Relaxed crystal structures

Li2CuCo2O6 (C2/m), relaxed in r2SCAN:
{"group": "C2/m", "cell": {"a": 4.866, "b": 8.519, "c": 5, "beta": 108.98}, "sites": [["Li", "4g", 0, 0.1652, 0], ["Cu", "2c", 0, 0, 0.5], ["Co", "4h", 0, 0.3354, 0.5], ["O", "4i", 0.2702, 0, 0.2866], ["O", "8j", 0.2397, 0.1768, 0.7104]]}

Na4CuTeO6 (C2/c), relaxed in r2SCAN:
{"group": "C2/c", "cell": {"a": 5.649, "b": 9.914, "c": 10.456, "beta": 104.81}, "sites": [["Na", "4e", 0, 0.2233, 0.25], ["Na", "4e", 0, 0.5633, 0.25], ["Na", "8f", 0.2432, 0.413, 0.5009], ["Cu", "4c", 0.25, 0.25, 0], ["Te", "4e", 0, 0.8944, 0.25], ["O", "8f", 0.0736, 0.2467, 0.6296], ["O", "8f", 0.1077, 0.029, 0.1501], ["O", "8f", 0.1713, 0.3794, 0.1261]]}

Na4CuTeO6 (P2/c), relaxed in r2SCAN:
{"group": "P2/c", "cell": {"a": 5.739, "b": 9.298, "c": 5.67, "beta": 112.34}, "sites": [["Na", "2e", 0, 0.0738, 0.25], ["Na", "2e", 0, 0.4201, 0.25], ["Na", "2e", 0, 0.7659, 0.25], ["Na", "2f", 0.5, 0.5822, 0.25], ["Cu", "2f", 0.5, 0.9164, 0.25], ["Te", "2f", 0.5, 0.2394, 0.25], ["O", "4g", 0.2714, 0.3813, 0.0422], ["O", "4g", 0.2871, 0.0815, 0.0503], ["O", "4g", 0.3178, 0.2311, 0.4826]]}
